Relaxed crystal structures

Pt2Ga2Sn (P63/mmc), relaxed in r2SCAN:
{"group": "P6_3/mmc", "cell": {"a": 4.037, "c": 13.123}, "sites": [["Sn", "2b", 0, 0, 0.25], ["Pt", "4f", "1/3", "2/3", 0.1383], ["Ga", "4f", "1/3", "2/3", 0.9424]]}

Pt2In2Sn (P63/mmc), relaxed in r2SCAN:
{"group": "P6_3/mmc", "cell": {"a": 4.242, "c": 13.649}, "sites": [["Sn", "2b", 0, 0, 0.25], ["Pt", "4f", "1/3", "2/3", 0.148], ["In", "4f", "1/3", "2/3", 0.9367]]}

Pt2Ga2Ge (P63/mmc), relaxed in r2SCAN:
{"group": "P6_3/mmc", "cell": {"a": 3.917, "c": 12.943}, "sites": [["Ge", "2b", 0, 0, 0.25], ["Pt", "4f", "1/3", "2/3", 0.144], ["Ga", "4f", "1/3", "2/3", 0.942]]}

Pt2Ga2Pb (P63/mmc), relaxed in r2SCAN:
{"group": "P6_3/mmc", "cell": {"a": 4.107, "c": 13.287}, "sites": [["Pb", "2b", 0, 0, 0.25], ["Pt", "4f", "1/3", "2/3", 0.1313], ["Ga", "4f", "1/3", "2/3", 0.9401]]}

Pt2InSn2 (P63mc), relaxed in r2SCAN:
{"group": "P6_3mc", "cell": {"a": 4.31, "c": 13.286}, "sites": [["Sn", "2a", 0, 0, 0.25], ["Pt", "2b", "1/3", "2/3", 0.1445], ["Pt", "2b", "1/3", "2/3", 0.3534], ["In", "2b", "1/3", "2/3", 0.9306], ["Sn", "2b", "1/3", "2/3", 0.5656]]}

Pt2InSn2 (P-3m1), relaxed in r2SCAN:
{"group": "P-3m1", "cell": {"a": 4.472, "c": 6.212}, "sites": [["In", "1a", 0, 0, 0], ["Pt", "2d", "1/3", "2/3", 0.2171], ["Sn", "2d", "1/3", "2/3", 0.6647]]}

Pt2AgSn2 (P-3m1), relaxed in r2SCAN:
{"group": "P-3m1", "cell": {"a": 4.579, "c": 5.485}, "sites": [["Ag", "1a", 0, 0, 0], ["Pt", "2d", "1/3", "2/3", 0.1965], ["Sn", "2d", "1/3", "2/3", 0.6844]]}
